Relaxed crystal structures

Ti2NbIn (Fm-3m), relaxed in r2SCAN+rVV10:
{"group": "Fm-3m", "cell": {"a": 6.587}, "sites": [["In", "4a", 0, 0, 0], ["Nb", "4b", 0.5, 0.5, 0.5], ["Ti", "8c", 0.25, 0.25, 0.25]]}

Hf2NbIn (Fm-3m), relaxed in r2SCAN+rVV10:
{"group": "Fm-3m", "cell": {"a": 6.875}, "sites": [["In", "4a", 0, 0, 0], ["Nb", "4b", 0.5, 0.5, 0.5], ["Hf", "8c", 0.25, 0.25, 0.25]]}

Zr2NbIn (P4/mmm), relaxed in r2SCAN+rVV10:
{"group": "P4/mmm", "cell": {"a": 4.572, "c": 3.987}, "sites": [["In", "1a", 0, 0, 0], ["Nb", "1c", 0.5, 0.5, 0], ["Zr", "2e", 0, 0.5, 0.5]]}

Zr2NbIn (P4/mmm), relaxed in r2SCAN+rVV10:
{"group": "P4/mmm", "cell": {"a": 3.548, "c": 6.704}, "sites": [["In", "1a", 0, 0, 0], ["Nb", "1b", 0, 0, 0.5], ["Zr", "2h", 0.5, 0.5, 0.2664]]}

Ti2NbIn (P4/mmm), relaxed in r2SCAN+rVV10:
{"group": "P4/mmm", "cell": {"a": 3.352, "c": 6.469}, "sites": [["In", "1a", 0, 0, 0], ["Nb", "1b", 0, 0, 0.5], ["Ti", "2h", 0.5, 0.5, 0.2719]]}

InBi (Pm-3m), relaxed in r2SCAN+rVV10:
{"group": "Pm-3m", "cell": {"a": 3.848}, "sites": [["In", "1a", 0, 0, 0], ["Bi", "1b", 0.5, 0.5, 0.5]]}

Sc2ReIn (Fm-3m), relaxed in r2SCAN+rVV10:
{"group": "Fm-3m", "cell": {"a": 6.713}, "sites": [["In", "4a", 0, 0, 0], ["Re", "4b", 0.5, 0.5, 0.5], ["Sc", "8c", 0.25, 0.25, 0.25]]}

Ti2NbIn (P42/mmc), relaxed in r2SCAN+rVV10:
{"group": "P4_2/mmc", "cell": {"a": 5.282, "c": 5.173}, "sites": [["In", "2c", 0, 0.5, 0], ["Nb", "2e", 0, 0, 0.25], ["Ti", "4k", 0.2538, 0.5, 0.5]]}

TiNbIn (I4mm), relaxed in r2SCAN+rVV10:
{"group": "I4mm", "cell": {"a": 3.426, "c": 9.55}, "sites": [["In", "2a", 0, 0, 0], ["Ti", "2a", 0, 0, 0.6756], ["Nb", "2a", 0, 0, 0.3233]]}

ScTi2Nb3In2 (P4/mmm), relaxed in r2SCAN+rVV10:
{"group": "P4/mmm", "cell": {"a": 3.322, "c": 13.786}, "sites": [["Sc", "1a", 0, 0, 0], ["In", "2h", 0.5, 0.5, 0.1449], ["Ti", "2g", 0, 0, 0.2729], ["Nb", "2h", 0.5, 0.5, 0.382], ["Nb", "1b", 0, 0, 0.5]]}

LuHf2Nb3In2 (P4/mmm), relaxed in LDA:
{"group": "P4/mmm", "cell": {"a": 3.35, "c": 14.119}, "sites": [["Lu", "1a", 0, 0, 0], ["In", "2h", 0.5, 0.5, 0.1412], ["Hf", "2g", 0, 0, 0.2744], ["Nb", "2h", 0.5, 0.5, 0.3898], ["Nb", "1b", 0, 0, 0.5]]}

LuHf2Nb3In2 (P4/mmm), relaxed in r2SCAN+rVV10:
{"group": "P4/mmm", "cell": {"a": 3.4, "c": 14.365}, "sites": [["Lu", "1a", 0, 0, 0], ["In", "2h", 0.5, 0.5, 0.142], ["Hf", "2g", 0, 0, 0.2744], ["Nb", "2h", 0.5, 0.5, 0.3903], ["Nb", "1b", 0, 0, 0.5]]}
